Relaxed surfaces of InGaN2 (Pna21)

Miller indices refer to the conventional cell with roughly a = 5.8 Å, b = 6.7 Å, c = 5.4 Å. A slab's termination, or an adsorbate's site, needn't be the most stable one. Unless it was free, the lattice is the bulk crystal's, which may come from another functional.

A (100) slab (8 Ga, 8 In and 16 N atoms), relaxed in r2SCAN+rVV10:
32
Lattice="5.4326 0 0 0 6.7248 0 0 0 24.172" pbc="T T F"
N 4.879 5.787 7.18
N 4.629 2.629 7.403
In 2.839 5.851 7.375
Ga 2.842 2.538 7.664
N 1.899 4.106 8.122
Ga 5.382 4.208 8.11
In 5.397 0.842 8.162
N 2.112 0.915 8.312
N 4.854 4.319 10.067
Ga 2.715 0.83 10.235
In 2.697 4.219 10.188
N 4.646 0.728 10.25
N 1.918 6.002 11.039
In 5.395 2.528 11.111
Ga 5.404 5.884 11.07
N 2.129 2.413 11.204
N 4.846 5.775 12.968
Ga 2.688 2.522 13.102
N 4.635 2.639 13.133
In 2.679 5.89 13.061
N 1.93 4.09 13.922
Ga 5.431 4.193 13.937
In 5.414 0.856 13.984
N 2.138 0.956 14.105
N 4.828 4.277 15.86
N 4.615 0.743 16.05
In 2.681 4.204 16.01
Ga 2.666 0.846 16.062
Ga 0.126 5.901 16.508
In 0.123 2.488 16.797
N 1.913 5.991 16.769
N 2.163 2.424 16.992

A (010) slab (8 Ga, 8 In and 16 N atoms), relaxed in r2SCAN+rVV10:
32
Lattice="5.4326 0 0 0 5.7865 0 0 0 26.3267" pbc="T T F"
N 2.143 3.44 7.144
In 0.091 3.559 7.384
N 4.618 5.43 7.378
Ga 2.816 5.123 7.549
N 1.911 0.382 8.857
Ga 5.398 0.465 8.925
In 2.701 2.357 8.899
N 4.855 2.331 9.043
N 4.855 5.227 10.536
Ga 5.42 3.351 10.633
N 1.932 3.263 10.732
In 2.687 5.268 10.682
N 4.643 2.527 12.204
In 5.403 0.526 12.318
Ga 2.699 2.456 12.312
N 2.135 0.586 12.445
N 2.135 3.48 13.882
In 5.403 3.42 14.009
Ga 2.699 5.349 14.015
N 4.643 5.421 14.123
N 1.932 0.37 15.595
In 2.687 2.375 15.645
Ga 5.42 0.457 15.694
N 4.855 2.334 15.791
N 4.855 5.224 17.284
Ga 5.398 3.358 17.402
In 2.701 5.25 17.428
N 1.911 3.275 17.47
Ga 2.816 2.23 18.778
In 0.091 0.666 18.943
N 4.618 2.537 18.949
N 2.143 0.547 19.183

A (120) slab (16 Ga, 16 In and 32 N atoms), relaxed in r2SCAN+rVV10:
64
Lattice="5.4326 0 0 0 13.385 0 0 0 24.328" pbc="T T F"
N 1.929 13.346 7.164
N 2.16 3.488 7.285
N 1.91 9.868 7.374
In 0.127 3.352 7.524
In 0.1 6.734 7.523
N 2.144 6.705 7.496
Ga 0.129 10.02 7.646
Ga 0.179 13.324 7.631
In 2.679 11.651 8.135
In 2.687 1.639 8.152
Ga 2.674 5.046 8.244
Ga 2.661 8.373 8.238
N 4.611 8.501 8.24
N 4.819 11.686 8.167
N 4.825 1.521 8.33
N 4.626 5.034 8.418
N 1.925 4.955 10.092
N 1.926 1.503 10.243
Ga 5.427 1.628 10.246
Ga 5.426 4.961 10.245
N 2.135 8.477 10.188
In 5.411 8.359 10.309
N 2.143 11.717 10.335
In 5.42 11.725 10.314
N 4.844 3.295 11.054
In 2.676 6.634 11.149
Ga 2.686 0.002 11.178
N 4.633 0.128 11.154
In 2.678 3.271 11.161
Ga 2.685 10.053 11.177
N 4.841 6.519 11.254
N 4.63 10.04 11.353
N 1.914 9.972 12.975
N 2.125 0.109 13.074
In 5.394 3.356 13.167
N 1.917 6.5 13.174
Ga 5.402 6.626 13.15
Ga 5.401 9.959 13.151
In 5.392 13.379 13.179
N 2.128 3.333 13.274
In 2.703 8.288 14.014
N 4.86 8.296 13.993
In 2.695 11.654 14.019
Ga 2.71 1.667 14.083
Ga 2.711 4.999 14.082
N 4.642 5.125 14.085
N 4.852 11.536 14.14
N 4.642 1.673 14.236
N 1.91 1.594 15.91
N 2.109 5.107 15.998
Ga 5.391 1.582 16.084
N 1.894 11.512 16.088
Ga 5.377 11.64 16.09
In 5.403 4.989 16.176
N 2.103 8.327 16.161
In 5.396 8.362 16.193
Ga 2.895 6.688 16.697
Ga 2.846 9.992 16.682
In 2.843 3.276 16.804
In 2.816 13.278 16.805
N 4.86 13.307 16.832
N 4.876 3.14 17.043
N 4.626 10.145 16.954
N 4.645 6.667 17.164

A (110) slab (12 Ga, 12 In and 24 N atoms), relaxed in r2SCAN+rVV10 with the first 19 atoms held:
48
Lattice="5.4326 0 0 0 8.8717 0 0 0 26.9512" pbc="T T F"
N 4.656 7.858 11.009
N 1.939 3.911 11.577
Ga 5.428 4.044 11.556
Ga 2.712 2.181 11.983
N 4.656 2.314 11.963
N 1.939 7.239 12.531
Ga 5.428 7.198 12.659
N 4.866 5.344 12.907
In 2.701 5.293 13.028
In 5.417 1.532 13.812
N 2.149 1.66 13.78
N 4.866 8.34 14.146
In 2.701 8.467 14.113
In 5.417 4.706 14.898
N 2.149 4.656 15.019
Ga 2.712 2.801 15.267
N 4.656 2.761 15.395
Ga 5.428 7.819 15.942
N 1.939 7.686 15.963
N 1.91 0.147 7.17
Ga 0.11 0.114 7.46
N 4.617 7.4 7.6
Ga 2.808 7.559 7.831
N 1.934 3.531 8.127
In 2.691 1.616 8.482
N 4.84 1.592 8.491
Ga 0.175 3.322 8.54
In 5.418 6.602 9.387
N 2.135 6.749 9.43
In 2.696 4.688 9.692
N 4.842 4.563 9.756
In 5.431 0.915 10.541
N 2.164 0.907 10.59
Ga 2.71 7.931 10.898
Ga 2.729 5.965 16.348
N 4.671 6.08 16.373
N 1.931 2.169 16.936
Ga 5.421 2.129 17.073
N 4.869 0.273 17.289
In 2.714 0.234 17.406
N 2.135 5.429 18.201
In 5.416 5.265 18.317
In 2.85 3.433 18.366
N 4.896 3.218 18.55
In 0.092 8.373 19.207
Ga 2.872 6.786 19.362
N 2.151 8.499 19.371
N 4.642 6.59 19.786

A (320) slab (28 Ga, 28 In and 56 N atoms), relaxed in r2SCAN+rVV10:
112
Lattice="5.4326 0 0 0 23.2582 0 0 0 24.6738" pbc="T T F"
N 1.899 22.731 7.131
N 4.849 20.775 7.18
N 4.604 3.539 7.335
N 1.888 5.216 7.265
N 4.87 14.845 7.293
N 2.161 17.097 7.328
N 4.616 9.201 7.449
N 2.135 11.195 7.439
In 2.819 15.098 7.433
In 2.788 20.866 7.352
Ga 0.079 5.134 7.536
In 0.073 11.074 7.475
In 0.114 16.81 7.49
Ga 0.124 22.463 7.518
Ga 2.794 3.648 7.595
Ga 2.818 9.482 7.648
In 2.683 0.444 8.843
N 4.841 6.375 8.842
N 4.838 0.312 8.92
In 5.399 2.383 8.922
In 2.685 6.344 8.87
Ga 5.401 8.236 8.9
N 1.91 8.325 8.851
N 2.124 2.519 8.993
Ga 2.695 12.152 9.018
N 4.641 12.259 9.036
N 1.923 13.917 8.972
Ga 5.411 14.029 8.961
Ga 2.697 17.901 9.007
In 5.409 19.811 9.003
N 4.64 17.828 9.144
N 2.135 19.76 9.104
N 1.926 16.969 10.547
N 4.854 9.045 10.645
N 4.856 15.022 10.582
N 1.929 22.6 10.573
Ga 5.418 22.718 10.611
Ga 2.704 3.406 10.673
N 2.145 5.286 10.749
In 5.406 5.337 10.676
In 2.688 9.193 10.686
In 5.402 11.14 10.727
N 2.139 11.29 10.72
In 2.69 14.968 10.693
Ga 5.417 16.888 10.676
Ga 2.699 20.822 10.671
N 4.643 20.945 10.685
N 4.65 3.321 10.751
In 2.686 0.433 12.249
N 4.851 0.505 12.155
N 1.926 2.441 12.156
Ga 5.412 2.373 12.258
N 1.92 8.054 12.317
Ga 5.407 8.199 12.32
N 4.848 17.752 12.331
In 2.685 17.889 12.316
N 2.132 19.977 12.343
Ga 2.691 6.272 12.354
N 4.636 6.417 12.356
Ga 2.695 12.098 12.415
In 5.402 14.038 12.425
In 5.402 19.84 12.357
N 4.642 12.031 12.517
N 2.135 13.966 12.518
In 2.686 3.331 13.947
N 4.861 9.185 13.925
N 1.934 11.151 13.922
N 4.855 3.181 13.953
In 5.404 5.279 13.988
N 2.137 5.426 14.029
In 2.69 9.134 13.998
Ga 5.42 11.065 14.001
N 1.927 16.784 13.989
Ga 5.416 16.908 14.003
Ga 2.701 20.842 13.998
In 5.406 22.761 13.981
Ga 2.702 15.011 14.063
N 4.645 15.129 14.1
N 4.643 20.761 14.127
N 2.14 22.707 14.092
N 1.923 19.902 15.53
N 1.925 2.212 15.638
N 4.852 17.969 15.57
Ga 2.694 0.442 15.712
N 4.639 0.554 15.702
Ga 5.411 2.319 15.656
N 4.84 11.952 15.681
In 2.693 17.918 15.671
Ga 5.414 19.829 15.667
N 4.626 6.146 15.823
Ga 2.684 6.235 15.774
N 2.125 8.096 15.832
In 5.401 8.127 15.803
In 2.683 12.088 15.752
In 5.4 14.027 15.83
N 2.122 14.16 15.754
Ga 0.102 4.99 17.026
Ga 2.795 9.337 17.137
Ga 0.078 10.823 17.079
N 4.851 3.276 17.235
In 2.789 3.397 17.199
N 1.9 5.27 17.224
Ga 2.84 15.266 17.155
In 2.83 20.92 17.184
In 0.103 22.631 17.241
N 1.887 10.933 17.339
In 0.072 16.863 17.322
N 4.878 20.632 17.345
N 4.604 9.256 17.408
N 2.153 22.884 17.38
N 4.616 14.998 17.543
N 2.133 16.954 17.494

A (210) slab (16 Ga, 16 In and 32 N atoms), relaxed in r2SCAN+rVV10 with the first 25 atoms held:
64
Lattice="5.4326 0 0 0 14.6416 0 0 0 24.4611" pbc="T T F"
Ga 2.712 11.352 10.488
N 4.656 11.275 10.599
In 5.417 13.28 10.707
N 2.149 13.195 10.808
N 4.866 2.33 11.078
In 2.701 2.461 11.085
In 5.417 4.399 11.378
N 2.149 4.53 11.386
N 4.866 8.307 11.656
In 2.701 8.222 11.756
N 1.939 10.228 11.865
Ga 5.428 10.151 11.976
Ga 2.712 14.03 12.485
N 4.656 14.164 12.505
N 1.939 1.161 12.616
Ga 5.428 1.295 12.636
Ga 2.712 5.174 13.146
N 4.656 5.097 13.256
In 5.417 7.103 13.365
N 2.149 7.018 13.465
N 4.866 10.794 13.736
In 2.701 10.926 13.743
In 5.417 12.864 14.036
N 2.149 12.995 14.044
N 4.866 2.13 14.314
N 4.614 11.861 7.192
N 1.893 13.528 7.318
Ga 2.809 11.943 7.456
Ga 0.083 13.421 7.574
N 4.623 2.838 7.916
Ga 2.822 3.087 8.122
N 2.14 4.816 8.122
In 0.076 4.701 8.15
N 4.881 8.479 8.409
In 2.827 8.627 8.549
In 5.394 10.509 8.635
N 2.122 10.645 8.697
In 2.688 14.459 9.045
N 4.844 14.514 9.004
Ga 5.406 1.716 9.249
N 1.914 1.797 9.183
Ga 2.704 5.582 9.801
N 4.647 5.705 9.833
Ga 5.41 7.484 9.946
N 1.92 7.343 9.951
In 2.708 2.03 14.437
N 1.941 4.037 14.536
Ga 5.432 3.972 14.656
Ga 2.705 7.839 15.188
N 4.651 7.964 15.195
N 1.934 9.61 15.297
Ga 5.419 9.733 15.33
In 0.105 0.887 15.928
Ga 2.672 13.694 15.897
N 4.628 13.607 15.966
N 2.16 0.875 16.11
In 2.837 4.873 16.29
N 4.888 4.575 16.415
In 0.111 6.576 16.556
N 2.163 6.802 16.726
N 4.849 10.556 16.978
In 2.787 10.666 16.954
Ga 0.106 12.278 16.992
N 1.904 12.519 17.205

A (210) slab (32 Ga, 32 In and 64 N atoms), relaxed in r2SCAN+rVV10:
128
Lattice="5.4326 0 0 0 29.2833 0 0 0 25.1216" pbc="T T F"
N 4.613 26.484 7.128
N 1.894 28.149 7.244
Ga 2.808 26.562 7.401
Ga 0.085 28.045 7.505
N 4.621 2.872 7.843
N 4.606 17.42 7.983
Ga 2.821 3.126 8.071
In 0.077 4.731 8.088
N 2.139 4.855 8.066
Ga 2.809 17.66 8.205
In 0.054 19.275 8.228
N 2.116 19.381 8.204
N 4.875 8.601 8.408
N 4.868 23.076 8.405
In 5.395 25.111 8.546
In 2.823 8.822 8.58
In 2.816 23.236 8.558
N 2.118 25.26 8.635
N 2.162 10.814 8.777
In 0.11 10.519 8.897
In 2.689 29.127 8.944
N 4.848 29.163 8.919
N 1.916 1.823 9.114
N 4.861 14.429 9.087
Ga 5.407 1.728 9.159
N 1.899 16.343 9.247
In 2.805 14.423 9.275
Ga 5.377 16.251 9.292
Ga 2.701 5.652 9.729
N 4.649 5.762 9.758
N 1.932 7.413 9.921
Ga 5.418 7.531 9.922
Ga 2.687 20.193 9.855
N 4.631 20.319 9.891
N 1.907 21.961 9.969
Ga 5.397 22.101 9.956
Ga 2.708 25.993 10.429
N 4.651 25.9 10.49
Ga 2.704 11.368 10.551
In 5.403 27.907 10.626
N 4.645 11.303 10.675
N 2.144 27.851 10.684
In 5.408 13.31 10.78
N 2.129 13.198 10.898
N 4.855 2.353 10.977
In 2.689 2.49 11.039
N 4.851 16.948 11.144
In 2.681 17.084 11.189
In 5.405 4.427 11.299
N 2.142 4.575 11.307
In 5.39 19.015 11.447
N 2.131 19.159 11.451
N 4.862 8.31 11.666
N 4.846 22.943 11.659
In 2.694 8.232 11.775
In 2.684 22.861 11.774
N 1.921 24.872 11.798
N 1.931 10.232 11.944
Ga 5.402 24.801 11.899
Ga 5.418 10.146 12.048
Ga 2.684 28.668 12.391
N 4.634 28.816 12.411
N 1.921 1.164 12.506
Ga 5.417 1.304 12.521
Ga 2.7 14.02 12.601
N 4.637 14.161 12.616
N 1.918 15.792 12.711
Ga 5.4 15.94 12.731
Ga 2.701 5.179 13.074
N 4.648 5.093 13.178
Ga 2.686 19.807 13.223
In 5.411 7.093 13.346
N 4.638 19.736 13.323
In 5.4 21.748 13.348
N 2.145 7.015 13.455
N 2.129 21.665 13.462
N 4.847 25.449 13.67
In 2.674 25.593 13.675
N 4.858 10.75 13.815
In 2.688 10.897 13.822
In 5.397 27.524 13.933
N 2.135 27.661 13.978
In 5.406 12.834 14.083
N 2.139 12.972 14.144
N 4.845 2.127 14.224
In 2.692 2.015 14.342
N 1.929 4.022 14.446
N 4.86 16.758 14.438
In 2.687 16.701 14.496
Ga 5.42 3.957 14.57
N 1.935 18.708 14.631
Ga 5.424 18.615 14.693
Ga 2.702 7.794 15.199
N 4.648 7.912 15.201
Ga 2.68 22.507 15.166
N 4.623 22.647 15.152
N 1.914 24.289 15.231
Ga 5.403 24.415 15.267
N 1.933 9.563 15.364
Ga 5.418 9.673 15.393
In 0.089 0.902 15.847
Ga 2.66 28.357 15.83
N 4.615 28.265 15.875
N 2.145 0.896 16.035
N 4.633 13.502 16.007
Ga 2.69 13.597 15.963
In 2.827 4.806 16.224
N 2.131 15.445 16.203
In 5.406 15.481 16.178
N 4.879 4.51 16.344
In 0.106 6.502 16.541
N 4.835 19.348 16.487
In 2.678 19.497 16.576
In 0.099 21.372 16.564
N 2.158 6.724 16.713
N 2.152 21.532 16.716
N 4.833 25.227 16.918
In 2.77 25.333 16.894
Ga 0.093 26.949 16.916
In 2.794 10.594 17.034
N 4.855 10.47 17.055
Ga 0.105 12.199 17.051
N 1.89 27.189 17.138
N 1.904 12.453 17.278
Ga 2.801 16.563 17.617
Ga 0.091 18.046 17.721
N 4.61 16.459 17.878
N 1.896 18.124 17.994

A (110) slab (24 Ga, 24 In and 48 N atoms), relaxed in r2SCAN+rVV10:
96
Lattice="5.4326 0 0 0 17.7434 0 0 0 27.8643" pbc="T T F"
N 2.158 15.565 7.139
In 0.118 15.32 7.348
N 4.865 13.362 7.534
In 2.816 13.64 7.635
N 2.146 0.824 8.415
In 0.074 9.693 8.431
N 2.136 9.795 8.373
In 0.099 0.839 8.463
Ga 2.683 16.752 8.578
N 4.635 16.684 8.735
N 4.621 7.844 8.755
Ga 2.82 8.149 8.9
N 1.91 3.882 9.343
Ga 5.41 12.879 9.321
N 1.92 12.765 9.365
Ga 0.12 3.944 9.639
Ga 2.663 2.175 9.656
N 4.616 2.299 9.696
Ga 2.694 11.043 9.734
N 4.64 11.156 9.733
N 1.918 7.234 10.299
N 1.931 16.073 10.3
Ga 5.41 7.186 10.365
Ga 5.424 16.024 10.444
In 2.69 5.269 10.691
N 4.838 5.348 10.684
N 4.851 14.182 10.708
In 2.682 14.147 10.84
N 2.142 1.654 11.542
In 5.412 1.511 11.616
In 5.403 10.389 11.61
N 2.14 10.522 11.567
N 4.858 8.314 11.917
In 2.691 8.453 11.918
N 4.845 17.197 11.897
In 2.673 17.336 11.853
In 5.42 4.732 12.69
In 5.399 13.561 12.706
N 2.147 4.678 12.757
N 2.132 13.508 12.829
Ga 2.691 2.817 13.006
N 4.641 2.78 13.147
Ga 2.698 11.653 13.057
N 4.642 11.61 13.19
N 1.919 7.676 13.744
Ga 5.411 7.829 13.728
N 1.923 16.555 13.725
Ga 5.412 16.682 13.708
Ga 2.695 5.945 14.136
N 4.635 6.098 14.12
N 4.639 14.962 14.139
Ga 2.696 14.835 14.156
N 1.926 2.163 14.674
N 1.925 10.994 14.718
Ga 5.414 2.121 14.807
Ga 5.407 10.956 14.859
N 4.849 0.265 15.035
N 4.863 9.096 15.107
In 2.683 0.212 15.158
In 2.704 9.042 15.174
In 5.408 5.321 15.947
N 2.141 5.459 15.948
In 5.39 14.181 16.011
N 2.128 14.32 15.967
In 2.696 12.262 16.249
N 4.856 3.252 16.297
In 2.687 3.385 16.255
N 4.858 12.119 16.322
In 5.399 17.371 17.024
N 2.122 8.425 17.18
In 5.406 8.505 17.174
N 2.134 17.336 17.157
Ga 2.707 15.493 17.42
Ga 2.694 6.588 17.499
N 4.635 6.54 17.565
N 4.647 15.444 17.564
N 1.924 2.617 18.131
Ga 5.411 2.731 18.13
Ga 2.836 9.829 18.225
N 1.899 11.474 18.168
Ga 5.38 11.599 18.208
Ga 2.694 0.895 18.543
N 4.636 1.009 18.499
N 4.626 9.892 18.521
Ga 0.103 5.624 18.964
N 1.905 5.929 19.109
N 1.919 14.833 19.13
Ga 5.4 14.766 19.286
In 2.79 4.081 19.433
In 2.815 12.935 19.401
N 4.863 12.95 19.449
N 4.853 3.978 19.492
In 0.1 0.134 20.229
N 2.148 0.412 20.331
In 2.835 16.197 20.516
N 4.874 15.952 20.725
